Relaxed structures from a DFT study of interstitial H in amorphous In2O3

They can include metastable forms and reference structures, such as a clean host or a free molecule. Learned potentials proposed many of the starting structures, and made any amorphous part.

A periodic cell (HIn72O108, charge +1), relaxed in HSE06:
181
Lattice="13.4625 0 0 0 13.4625 0 0 0 13.4625" pbc="T T T"
In 4.876 3.225 0.171
O 9.31 4.772 0.197
O 11.81 6.876 0.155
H 7.108 3.973 0.295
O 7.229 7.245 0.286
O 12.433 9.604 0.277
In 7.055 0.008 0.569
In 4.936 10.425 0.582
In 5.266 6.829 0.74
O 1.069 7.309 0.678
O 2.811 10.663 0.742
O 5.365 1.194 0.798
In 12.383 0.025 0.865
O 11.037 1.663 1.129
O 12.211 4.296 1.136
In 8.539 10.472 1.112
O 8.339 1.639 1.184
O 6.764 4.103 1.206
In 10.897 8.365 1.223
O 0.249 11.901 1.161
O 2.956 0.165 1.536
In 8.181 5.949 1.599
O 3.398 6.437 1.597
O 3.272 3.344 1.653
O 5.793 12.041 1.735
O 0.2 1.994 1.799
In 12.964 6.109 1.821
In 2.638 8.489 1.764
O 8.452 12.402 1.773
O 9.613 7.246 2.413
O 4.662 9.227 2.429
In 12.786 10.241 2.367
In 2.035 11.829 2.37
In 9.714 0.435 2.467
O 10.565 10.072 2.589
In 4.747 0.225 2.713
In 2.054 1.838 2.721
In 7.916 2.934 2.749
In 11.903 2.882 2.729
O 6.279 6.414 2.699
O 12.569 7.989 2.836
O 1.306 9.814 2.845
O 7.731 9.784 2.915
O 11.526 12.985 2.88
In 2.98 4.917 2.972
O 1.038 5.74 3.156
O 8.434 4.877 3.489
In 6.248 8.331 3.5
O 9.813 2.229 3.572
O 1.317 13.44 3.609
O 11.986 4.804 3.723
In 7.033 11.706 3.659
O 6.487 0.273 3.817
O 3.609 11.784 3.778
O 6.378 3.048 4.038
O 2.713 8.016 4.053
In 9.445 8.581 4.056
O 3.647 1.299 4.244
O 1.964 3.436 4.314
In 0.65 7.879 4.269
O 12.827 11.194 4.404
In 10.719 11.503 4.425
In 6.414 5.095 4.511
O 4.306 5.161 4.529
In 10.171 5.376 4.477
O 12.485 2.025 4.564
In 3.841 9.814 4.605
O 8.835 12.421 4.562
In 12.987 13.446 4.595
In 0.295 4.59 4.885
O 7.705 7.808 4.931
O 5.87 10.663 5.124
In 2.814 13.064 5.21
O 10.538 7.164 5.274
O 5.064 8.095 5.296
In 6.573 1.554 5.472
O 10.157 9.875 5.536
In 10.728 1.942 5.732
O 1.201 6.36 5.717
In 3.465 6.705 5.67
In 3.257 2.973 5.908
O 11.215 13.175 5.852
O 10.292 4.035 6.104
O 13.211 8.723 6.055
O 2.435 10.267 6.138
O 0.969 12.792 6.229
O 8.618 1.681 6.263
In 0.357 10.737 6.29
O 6.918 4.493 6.506
In 6.773 8.787 6.516
In 8.705 12.934 6.596
O 13.134 4.117 6.75
In 11.153 8.499 6.729
O 5.022 2.207 6.751
O 6.659 13.349 6.886
O 3.916 12.813 7.017
O 3.797 4.768 7.112
O 1.955 1.903 7.157
In 5.725 11.484 7.17
O 7.682 10.613 7.339
In 8.635 3.75 7.379
O 2.982 7.501 7.52
In 0.701 7.256 7.564
O 11.613 1.732 7.688
In 11.512 4.989 7.686
O 5.048 9.618 7.769
In 5.517 3.904 8.047
O 12.085 6.995 8.015
O 12.67 11.178 8.042
In 0.145 2.561 8.1
In 2.973 9.612 8.09
In 11.712 13.107 8.113
In 2.013 13.358 8.051
O 6.987 7.621 8.194
In 5.19 0.613 8.347
O 9.581 5.479 8.293
O 9.717 12.423 8.26
O 10.119 8.832 8.536
O 1.111 8.898 8.755
O 0.204 0.407 8.934
O 1.14 5.653 8.856
In 3.145 5.846 8.854
In 9.026 10.534 8.981
O 9.015 2.778 9.138
O 2.121 11.441 9.06
O 6.029 2.185 9.274
O 12.19 3.894 9.344
In 8.17 6.444 9.403
O 6.9 4.743 9.495
O 5.577 12.211 9.468
O 3.411 0.614 9.55
In 5.741 8.567 9.576
O 4.107 4.224 9.842
In 0.19 10.378 9.793
In 11.197 7.63 9.872
O 1.106 2.878 10.029
In 10.823 2.507 10.079
O 4.305 7.004 10.165
O 11.345 0.499 10.332
O 4.077 9.776 10.3
In 3.074 2.503 10.388
O 7.396 9.779 10.386
In 3.641 11.926 10.435
In 7.493 2.785 10.558
In 0.329 4.841 10.556
O 9.8 11.229 10.835
In 13.45 0.215 10.943
O 6.793 7.141 10.949
O 12.194 9.108 10.926
In 5.543 5.362 11.08
O 12.367 6.309 11.092
O 9.564 6.947 11.075
In 6.616 11.48 11.297
In 3.108 8.334 11.437
O 13.101 11.661 11.388
O 1.738 6.767 11.534
In 9.751 13.202 11.544
O 9.141 1.829 11.614
O 1.358 9.495 11.711
O 2.171 12.769 11.839
O 11.338 3.507 12.021
O 6.432 3.647 12.104
In 7.953 8.405 12.136
O 7.708 12.983 12.143
In 11.281 10.6 12.206
O 3.649 2.135 12.297
O 4.805 12.009 12.325
In 10.795 5.562 12.364
In 13.423 7.912 12.362
O 1.049 4.33 12.518
O 13.305 1.059 12.735
O 4.428 5.297 12.907
In 1.202 11.178 12.863
In 3.663 0.239 13.058
O 9.601 9.302 13.23
O 6.908 10.173 13.165
O 10.864 12.463 13.192
In 2.337 5.761 13.26
O 4.162 8.432 13.289
In 9.768 2.758 13.356
In 13.227 2.998 13.363

A periodic cell (HIn72O108, charge +1), relaxed in r2SCAN:
181
Lattice="13.4625 0 0 0 13.4625 0 0 0 13.4625" pbc="T T T"
O 9.225 4.739 0.06
O 11.811 6.855 0.135
In 4.963 3.273 0.348
O 7.249 7.255 0.284
O 12.453 9.578 0.277
In 4.943 10.424 0.57
In 7.044 13.441 0.564
In 5.285 6.814 0.747
O 1.073 7.292 0.668
O 2.803 10.657 0.739
In 12.349 0 0.881
O 5.377 1.195 0.863
O 11.013 1.635 1.122
O 12.1 4.29 1.089
In 8.599 10.477 1.106
O 8.328 1.609 1.156
In 10.887 8.314 1.234
O 0.236 11.889 1.185
O 6.678 4.128 1.289
O 2.937 0.179 1.541
O 3.218 3.36 1.639
In 8.116 5.847 1.559
O 3.405 6.419 1.583
In 2.64 8.481 1.749
O 5.782 12.027 1.741
O 0.159 2.016 1.819
In 12.936 6.071 1.811
O 8.437 12.388 1.801
O 9.616 7.139 2.425
O 4.649 9.25 2.437
In 12.792 10.213 2.365
In 2.033 11.83 2.378
In 9.664 0.448 2.523
O 10.543 10.055 2.571
In 4.737 0.211 2.744
In 2.028 1.847 2.721
In 7.773 2.925 2.68
In 11.837 2.884 2.724
O 6.242 6.441 2.709
O 12.55 7.983 2.823
O 1.321 9.799 2.875
O 7.758 9.767 2.909
O 11.506 12.998 2.906
In 2.967 4.927 2.982
O 1.023 5.753 3.145
O 8.39 4.848 3.491
In 6.255 8.349 3.497
O 9.779 2.27 3.569
In 7.047 11.701 3.639
O 1.311 13.448 3.622
O 11.983 4.831 3.675
O 6.514 0.281 3.807
O 3.623 11.808 3.782
O 2.733 7.976 4.043
In 9.446 8.568 4.039
O 6.317 3.044 4.088
O 3.658 1.316 4.273
O 1.947 3.427 4.296
In 0.656 7.853 4.251
In 10.145 5.421 4.396
O 12.828 11.192 4.396
In 10.719 11.503 4.415
In 6.413 5.115 4.497
O 8.848 12.461 4.541
In 12.974 0.001 4.607
O 12.487 2.058 4.574
O 4.285 5.083 4.564
In 3.836 9.804 4.589
In 0.273 4.564 4.864
O 7.718 7.761 4.928
O 5.886 10.644 5.108
In 2.8 13.076 5.228
O 10.575 7.178 5.259
O 5.071 8.078 5.301
In 6.585 1.551 5.483
O 10.125 9.889 5.54
In 10.726 1.973 5.739
O 1.206 6.332 5.712
In 3.476 6.681 5.684
In 3.309 3.001 5.866
O 11.199 13.182 5.879
O 13.22 8.719 6.042
O 10.311 4.084 6.06
O 2.445 10.296 6.13
O 0.942 12.802 6.248
O 8.628 1.7 6.261
In 0.354 10.737 6.285
O 6.904 4.555 6.522
In 6.788 8.781 6.502
In 8.738 12.94 6.596
O 13.142 4.095 6.737
In 11.151 8.518 6.728
O 5.049 2.224 6.804
O 6.68 13.364 6.903
O 3.93 12.818 7.025
O 1.996 1.909 7.134
O 3.792 4.797 7.13
In 5.735 11.493 7.156
In 8.644 3.79 7.319
O 7.699 10.623 7.314
In 0.7 7.264 7.546
O 2.973 7.525 7.516
O 11.609 1.754 7.719
In 11.533 4.998 7.663
O 5.052 9.626 7.759
O 12.088 7.009 8.005
O 12.638 11.149 8.04
In 0.19 2.572 8.103
In 5.518 3.938 8.062
In 2.973 9.632 8.095
In 11.722 13.108 8.134
In 2.031 13.372 8.056
O 6.965 7.597 8.178
O 9.607 5.468 8.316
O 9.707 12.45 8.305
In 5.205 0.624 8.365
O 10.07 8.795 8.53
O 1.115 5.627 8.826
O 1.115 8.89 8.774
O 0.215 0.419 8.925
In 3.117 5.875 8.865
O 9.05 2.724 9.033
In 9.028 10.536 8.978
O 2.11 11.452 9.072
O 12.235 3.903 9.334
O 5.923 2.21 9.407
In 8.192 6.469 9.394
O 6.928 4.734 9.522
O 5.597 12.213 9.464
O 3.418 0.608 9.578
In 5.748 8.601 9.562
In 0.185 10.381 9.8
O 4.121 4.279 9.864
In 11.198 7.62 9.865
In 10.866 2.477 10.009
O 1.156 2.851 10.057
O 4.301 7.052 10.146
O 11.385 0.469 10.338
O 4.088 9.808 10.316
In 3.149 2.518 10.425
O 7.411 9.778 10.367
In 7.568 2.757 10.462
In 3.647 11.949 10.454
In 0.354 4.83 10.568
O 9.801 11.204 10.841
O 6.796 7.161 10.938
O 12.196 9.103 10.918
In 0.062 0.233 10.951
In 5.529 5.442 11.05
O 12.374 6.299 11.083
O 9.561 6.956 11.081
In 6.631 11.482 11.292
In 3.105 8.344 11.439
O 13.102 11.671 11.402
O 1.761 6.728 11.51
In 9.768 13.188 11.53
O 9.157 1.826 11.554
O 1.358 9.493 11.707
O 2.17 12.813 11.854
O 11.361 3.458 11.989
O 6.6 3.694 12.109
In 7.982 8.407 12.132
O 7.716 13.007 12.124
In 11.287 10.579 12.216
O 3.818 2.205 12.322
In 10.805 5.522 12.347
O 4.82 12.038 12.344
In 13.423 7.898 12.362
O 1.038 4.308 12.539
O 13.323 1.025 12.769
H 7.185 4.03 12.822
O 4.475 5.283 12.882
In 1.196 11.187 12.87
In 3.687 0.295 13.072
O 9.636 9.278 13.222
O 6.938 10.186 13.156
O 10.822 12.422 13.223
In 9.756 2.726 13.339
In 2.354 5.723 13.261
O 4.175 8.432 13.29
In 13.184 2.978 13.361

A periodic cell (HIn72O108, charge +1), relaxed in r2SCAN:
181
Lattice="13.4625 0 0 0 13.4625 0 0 0 13.4625" pbc="T T T"
In 5.383 3.286 0.123
O 4.151 8.277 0.057
In 0.659 2.946 0.223
O 11.782 6.864 0.165
O 12.493 9.518 0.275
In 6.839 0.006 0.393
O 1.141 7.218 0.536
In 4.885 10.321 0.599
O 9.582 4.553 0.657
O 2.776 10.619 0.742
O 12.51 4.24 0.784
In 8.387 10.678 0.779
In 12.393 0.117 0.871
O 10.815 1.662 0.878
In 5.382 6.696 0.891
O 5.283 1.382 1.041
O 8.068 1.634 1.131
In 10.814 8.395 1.129
O 0.218 11.862 1.201
O 2.43 3.284 1.444
O 6.59 4.291 1.49
O 2.86 0.216 1.57
In 8.18 5.86 1.582
O 3.412 6.258 1.608
O 5.679 12.007 1.66
In 12.967 6.119 1.765
In 2.684 8.345 1.753
O 13.432 1.79 1.914
O 8.311 12.441 1.861
In 9.623 0.495 2.249
In 2.027 11.836 2.34
In 11.643 2.917 2.441
O 9.693 7.139 2.374
In 12.868 10.145 2.417
O 4.572 9.222 2.565
O 10.671 10.03 2.627
In 7.78 3 2.723
O 7.779 9.78 2.72
In 4.682 0.202 2.769
O 6.351 6.676 2.759
O 12.659 7.993 2.823
In 1.876 1.736 2.866
In 2.783 4.758 2.898
O 11.415 13.057 2.889
O 1.467 9.717 2.969
O 0.959 5.752 3.158
O 9.721 2.259 3.448
O 11.876 4.805 3.442
In 7.049 11.655 3.512
O 8.309 4.929 3.593
In 6.277 8.521 3.736
O 1.226 13.352 3.68
O 3.552 11.898 3.793
In 9.559 8.607 3.873
O 6.346 0.112 3.952
O 6.321 3.019 4.125
O 3.578 1.333 4.27
O 1.781 3.334 4.299
In 0.737 7.737 4.264
O 2.861 7.844 4.253
In 10.64 11.518 4.347
O 4.126 4.783 4.449
In 10.119 5.428 4.376
In 3.59 9.869 4.442
O 12.757 11.173 4.392
O 12.39 2.143 4.458
In 6.272 5.142 4.497
In 12.859 0.038 4.55
O 8.732 12.252 4.683
In 0.083 4.417 4.781
O 5.751 10.405 4.903
O 7.893 8.022 4.961
O 10.609 7.179 5.239
In 2.704 13.131 5.292
O 5.454 7.017 5.437
In 6.533 1.505 5.486
In 10.662 1.967 5.64
O 10.092 9.839 5.594
O 1.074 6.18 5.7
In 3.296 2.958 5.815
In 3.375 6.335 5.763
O 11.156 13.192 5.837
O 10.273 4.065 6.024
O 13.295 8.678 6.001
O 2.405 10.309 6.115
O 8.6 1.656 6.191
H 5.972 7.195 6.245
In 0.325 10.724 6.26
O 0.842 12.774 6.304
O 6.859 4.553 6.544
O 13.122 4.045 6.729
In 11.328 8.496 6.677
In 8.286 8.939 6.723
In 8.701 12.927 6.654
O 5.053 2.187 6.83
In 5.722 11.401 6.849
O 6.63 13.306 6.918
O 1.965 1.73 6.979
O 3.905 12.757 6.997
O 3.634 4.646 7.115
In 8.571 3.7 7.291
O 7.776 10.816 7.41
In 0.703 7.169 7.521
O 2.921 7.423 7.464
In 11.524 4.932 7.65
O 11.568 1.746 7.682
O 4.973 9.776 7.762
O 7.168 7.653 7.936
In 0.256 2.503 8.035
In 5.408 4.033 8.03
O 12.049 6.97 8.048
O 12.618 11.113 8.036
In 11.763 13.093 8.049
In 2.949 9.523 8.051
In 2.004 13.26 8.102
In 5.158 0.564 8.344
O 9.945 8.836 8.303
O 9.761 12.548 8.345
O 9.621 5.273 8.367
O 1.027 8.9 8.648
O 0.179 0.392 8.948
O 8.848 2.445 8.939
O 1.168 5.705 8.911
In 9.146 10.671 9.109
O 2.221 11.356 9.2
O 12.278 3.801 9.315
In 3.058 6.356 9.35
In 8.169 6.407 9.281
In 5.969 8.755 9.267
O 6.99 4.646 9.434
O 3.345 0.633 9.545
O 5.534 2.297 9.498
O 5.592 12.251 9.548
O 3.994 8.262 9.747
In 10.744 2.456 9.781
In 0.224 10.375 9.797
O 1.365 2.878 9.875
O 4.227 4.705 9.916
In 11.175 7.531 9.914
In 3.389 2.666 10.302
O 7.486 9.836 10.329
In 7.405 2.594 10.396
O 11.34 0.589 10.477
In 0.357 4.701 10.476
In 3.696 12.176 10.557
O 6.573 7.198 10.697
O 10.101 11.253 10.798
O 9.372 7.18 10.852
O 12.212 9.051 10.881
In 13.422 0.331 10.986
In 5.879 5.295 11.195
O 12.427 6.204 11.181
O 2.295 6.843 11.368
In 6.458 11.407 11.391
O 13.171 11.713 11.387
O 10.446 3.535 11.607
In 3.289 8.716 11.641
In 9.783 13.136 11.647
O 8.544 1.351 11.68
O 1.348 9.505 11.719
O 4.439 10.501 11.667
In 7.918 8.319 12.034
O 2.272 12.89 11.98
O 6.888 3.64 12.113
O 3.837 2.452 12.305
O 1.245 4.374 12.342
In 13.421 7.902 12.35
In 11.393 10.581 12.256
O 5.327 13.014 12.348
O 8.03 12.216 12.589
In 11.17 5.104 12.713
O 0.06 1.158 12.801
O 4.651 5.255 12.908
In 1.244 11.257 12.856
In 3.664 0.569 13.14
In 9.221 2.726 13.142
In 2.561 5.759 13.117
O 6.753 9.882 13.132
O 9.588 9.345 13.155
O 10.957 12.418 13.27
O 7.28 6.899 13.459

A periodic cell (HIn72O108, charge +1), relaxed in HSE06:
181
Lattice="13.4625 0 0 0 13.4625 0 0 0 13.4625" pbc="T T T"
O 7.269 6.939 0.004
In 5.406 3.289 0.1
O 4.147 8.299 0.062
In 0.629 2.952 0.233
O 11.779 6.871 0.203
O 12.442 9.518 0.275
In 6.836 0.015 0.419
O 1.133 7.224 0.526
O 9.559 4.568 0.605
In 4.876 10.34 0.613
O 2.787 10.646 0.744
O 12.512 4.253 0.843
In 8.336 10.69 0.766
In 12.403 0.107 0.871
O 10.84 1.659 0.914
In 5.37 6.708 0.872
O 5.292 1.405 1.057
O 8.093 1.632 1.112
In 10.759 8.416 1.091
O 0.221 11.843 1.187
O 2.383 3.289 1.461
O 6.616 4.28 1.467
O 2.872 0.225 1.577
In 8.171 5.864 1.559
O 3.396 6.262 1.59
In 2.682 8.349 1.73
O 5.681 12.017 1.677
In 12.974 6.141 1.793
O 13.433 1.772 1.913
O 8.317 12.449 1.86
In 9.631 0.495 2.255
O 9.66 7.171 2.325
In 2.019 11.846 2.332
In 12.869 10.114 2.421
In 11.67 2.887 2.498
O 4.559 9.217 2.565
O 10.685 9.989 2.648
In 7.798 3.008 2.695
O 6.338 6.673 2.735
O 7.743 9.803 2.687
In 4.68 0.209 2.775
In 1.866 1.735 2.873
In 2.771 4.764 2.889
O 12.695 7.986 2.865
O 1.476 9.707 2.938
O 11.401 13.024 2.882
O 0.961 5.758 3.178
O 9.711 2.258 3.435
O 11.886 4.771 3.498
In 7.053 11.658 3.511
O 8.317 4.941 3.576
In 6.281 8.522 3.697
O 1.215 13.35 3.673
O 3.525 11.889 3.79
In 9.578 8.56 3.873
O 6.316 0.087 3.985
O 6.362 3.002 4.111
O 3.552 1.322 4.266
O 1.774 3.336 4.307
In 0.762 7.745 4.29
O 2.865 7.849 4.285
In 10.64 11.487 4.349
O 4.125 4.796 4.414
In 10.116 5.35 4.413
In 3.582 9.867 4.429
O 12.758 11.155 4.393
In 12.849 0 4.536
O 12.358 2.079 4.467
In 6.265 5.115 4.474
O 8.734 12.209 4.699
In 0.113 4.455 4.812
O 7.881 8.084 4.943
O 5.73 10.402 4.889
O 10.569 7.125 5.24
In 2.7 13.117 5.283
O 5.478 6.98 5.423
In 6.553 1.502 5.487
O 10.113 9.795 5.577
In 10.673 1.929 5.686
O 1.081 6.195 5.724
In 3.282 2.932 5.816
In 3.397 6.33 5.767
O 11.171 13.163 5.84
O 13.281 8.672 6.019
O 10.27 4.021 6.057
O 2.393 10.276 6.108
O 8.61 1.62 6.209
H 6.004 7.169 6.216
In 0.325 10.717 6.268
O 0.864 12.757 6.298
O 6.864 4.506 6.525
O 13.104 4.043 6.736
In 11.316 8.44 6.66
In 8.296 8.955 6.713
In 8.686 12.9 6.658
O 5.053 2.166 6.806
In 5.715 11.4 6.804
O 6.624 13.29 6.922
O 1.947 1.733 6.987
O 3.896 12.754 6.986
O 3.654 4.619 7.07
In 8.571 3.708 7.31
O 7.77 10.812 7.409
In 0.712 7.181 7.538
O 2.939 7.407 7.474
O 11.587 1.725 7.697
In 11.519 4.925 7.673
O 4.97 9.83 7.796
O 7.184 7.684 7.938
In 0.26 2.507 8.046
In 5.408 4.013 8.005
In 2.96 9.52 8.039
In 11.768 13.085 8.047
O 12.048 6.963 8.063
O 12.663 11.142 8.052
In 1.991 13.265 8.098
In 5.148 0.554 8.332
O 9.611 5.306 8.337
O 9.957 8.856 8.28
O 9.775 12.514 8.319
O 1.047 8.914 8.642
O 0.185 0.406 8.974
O 8.876 2.497 8.966
O 1.166 5.76 8.955
In 9.139 10.661 9.11
O 2.222 11.365 9.196
O 12.275 3.802 9.321
In 8.159 6.415 9.271
In 5.972 8.767 9.258
O 6.979 4.66 9.403
In 3.067 6.374 9.367
O 3.34 0.646 9.526
O 5.549 2.292 9.466
O 5.581 12.304 9.6
O 4.004 8.281 9.745
In 10.758 2.453 9.813
In 0.245 10.375 9.795
O 1.388 2.936 9.85
O 4.221 4.702 9.882
In 11.18 7.541 9.924
In 3.39 2.662 10.297
O 7.462 9.856 10.332
In 7.401 2.602 10.386
O 11.321 0.577 10.472
In 0.35 4.714 10.48
In 3.68 12.186 10.544
O 6.566 7.193 10.687
O 9.356 7.227 10.811
O 10.083 11.256 10.798
O 12.214 9.062 10.882
In 13.373 0.312 10.998
In 5.848 5.297 11.161
O 12.422 6.223 11.207
O 2.381 6.836 11.379
In 6.433 11.426 11.404
O 13.195 11.701 11.386
In 3.299 8.729 11.64
In 9.761 13.133 11.641
O 8.596 1.395 11.655
O 10.561 3.505 11.656
O 1.348 9.492 11.747
O 4.413 10.524 11.663
In 7.894 8.33 12.019
O 2.299 12.893 11.994
O 6.84 3.655 12.059
In 11.395 10.603 12.239
O 3.851 2.442 12.293
O 1.203 4.392 12.362
In 13.387 7.929 12.385
O 5.338 13.017 12.402
O 8.015 12.242 12.589
O 0.051 1.164 12.794
In 11.202 5.103 12.757
In 1.276 11.266 12.848
O 4.653 5.256 12.906
In 2.554 5.754 13.112
O 9.548 9.377 13.143
O 6.721 9.907 13.117
In 3.678 0.575 13.15
In 9.304 2.699 13.154
O 10.985 12.444 13.227

A periodic cell (HIn72O108, charge +1), relaxed in r2SCAN:
181
Lattice="13.4625 0 0 0 13.4625 0 0 0 13.4625" pbc="T T T"
O 9.219 4.718 0.061
O 11.813 6.85 0.136
O 7.253 7.229 0.297
O 12.473 9.562 0.28
In 4.966 3.27 0.358
In 7.018 13.41 0.542
In 4.939 10.425 0.587
O 1.077 7.275 0.679
O 2.812 10.664 0.739
In 5.295 6.772 0.78
O 5.38 1.201 0.887
In 12.358 13.456 0.889
O 8.31 1.592 1.139
O 11.007 1.624 1.112
O 12.092 4.282 1.082
In 8.591 10.467 1.114
In 10.892 8.306 1.241
O 0.242 11.88 1.189
O 6.664 4.135 1.311
O 2.931 0.181 1.557
O 3.21 3.336 1.644
In 8.129 5.831 1.571
O 3.406 6.377 1.602
O 0.147 2.004 1.826
In 12.937 6.06 1.808
In 2.654 8.451 1.76
O 5.781 12.016 1.768
O 8.425 12.378 1.801
O 9.621 7.128 2.435
In 12.805 10.197 2.365
In 2.038 11.822 2.382
In 9.659 0.436 2.495
O 4.649 9.262 2.485
O 10.547 10.045 2.574
In 2.018 1.832 2.732
In 7.766 2.903 2.675
In 11.82 2.873 2.72
O 6.247 6.436 2.736
In 4.737 0.211 2.758
O 12.554 7.974 2.825
O 1.338 9.785 2.875
O 7.761 9.758 2.926
O 11.5 12.997 2.908
In 2.952 4.895 2.993
O 1.01 5.727 3.15
O 8.39 4.826 3.494
In 6.26 8.342 3.522
O 9.77 2.248 3.56
O 1.304 13.435 3.632
O 11.97 4.815 3.673
In 7.035 11.688 3.655
O 6.508 0.266 3.829
O 3.63 11.816 3.782
O 2.733 7.947 4.044
In 9.447 8.561 4.048
O 6.317 3.022 4.089
O 3.652 1.308 4.291
O 1.934 3.406 4.308
In 0.656 7.828 4.253
In 10.139 5.409 4.401
O 12.82 11.184 4.384
In 10.709 11.493 4.406
In 6.408 5.089 4.494
O 12.481 2.056 4.577
O 4.279 5.047 4.571
In 3.838 9.798 4.559
O 8.836 12.436 4.556
In 12.966 13.459 4.61
In 0.254 4.536 4.867
O 7.721 7.761 4.95
O 5.877 10.632 5.142
In 2.792 13.063 5.237
O 10.574 7.164 5.262
O 5.062 8.075 5.331
In 6.579 1.537 5.494
O 10.136 9.88 5.549
In 10.722 1.957 5.742
O 1.193 6.306 5.709
In 3.474 6.653 5.678
In 3.304 2.985 5.876
O 11.199 13.168 5.879
O 13.213 8.701 6.04
O 10.309 4.067 6.064
O 2.412 10.307 6.06
O 8.626 1.691 6.264
In 0.315 10.729 6.268
O 0.935 12.786 6.263
O 6.897 4.548 6.521
In 6.775 8.767 6.523
In 8.738 12.938 6.6
In 11.146 8.496 6.735
O 5.051 2.219 6.819
O 13.145 4.077 6.751
O 6.681 13.353 6.92
O 3.928 12.802 7.032
O 2.001 1.88 7.142
O 3.778 4.795 7.145
In 5.731 11.482 7.193
In 8.636 3.781 7.319
O 7.674 10.584 7.355
In 0.684 7.231 7.54
O 2.954 7.512 7.493
O 11.612 1.73 7.723
In 11.528 4.972 7.672
O 4.995 9.642 7.854
O 12.083 6.983 8.011
In 2.921 9.617 7.98
In 0.194 2.542 8.104
In 5.508 3.944 8.066
O 12.652 11.136 8.055
In 11.723 13.086 8.147
In 2.044 13.335 8.073
O 6.945 7.592 8.201
O 9.6 5.453 8.316
O 9.707 12.428 8.3
In 5.207 0.619 8.378
O 10.074 8.768 8.539
O 1.108 8.881 8.742
O 1.118 5.624 8.845
O 0.227 0.384 8.932
In 3.116 5.901 8.885
O 9.038 2.707 9.03
In 9.043 10.517 8.993
O 2.185 11.388 9.095
O 12.231 3.874 9.338
O 5.882 2.218 9.437
In 8.195 6.465 9.398
O 6.925 4.729 9.519
O 5.61 12.218 9.472
O 3.418 0.594 9.589
In 5.772 8.621 9.608
In 0.209 10.361 9.812
O 4.114 4.304 9.878
In 11.211 7.604 9.88
In 10.853 2.455 10.01
O 1.166 2.829 10.056
O 4.296 7.098 10.148
O 11.39 0.454 10.345
In 3.17 2.515 10.416
O 7.482 9.754 10.394
In 7.556 2.749 10.461
In 3.683 11.943 10.497
In 0.348 4.797 10.565
O 4.386 9.889 10.691
O 9.883 11.189 10.819
O 12.229 9.078 10.927
In 0.066 0.226 10.959
O 6.805 7.142 10.954
In 5.531 5.444 11.055
O 12.386 6.276 11.092
O 9.57 6.937 11.089
In 6.583 11.412 11.312
O 13.121 11.659 11.405
O 9.138 1.794 11.547
O 1.801 6.755 11.528
In 3.166 8.375 11.496
In 9.768 13.156 11.534
O 1.398 9.503 11.688
O 2.181 12.812 11.857
O 11.351 3.435 11.987
O 6.609 3.696 12.114
In 7.998 8.381 12.149
O 7.736 12.916 12.134
In 11.314 10.565 12.226
O 3.82 2.223 12.325
In 10.813 5.502 12.36
In 13.454 7.882 12.358
O 4.861 12.129 12.415
O 1.03 4.31 12.54
O 13.34 1.017 12.778
H 7.209 4.04 12.809
O 4.48 5.277 12.885
In 1.211 11.186 12.871
In 3.673 0.323 13.091
O 9.641 9.273 13.234
O 6.921 10.149 13.182
O 10.838 12.411 13.231
In 9.74 2.703 13.327
In 2.362 5.713 13.263
In 13.182 2.97 13.364
O 4.155 8.399 13.393
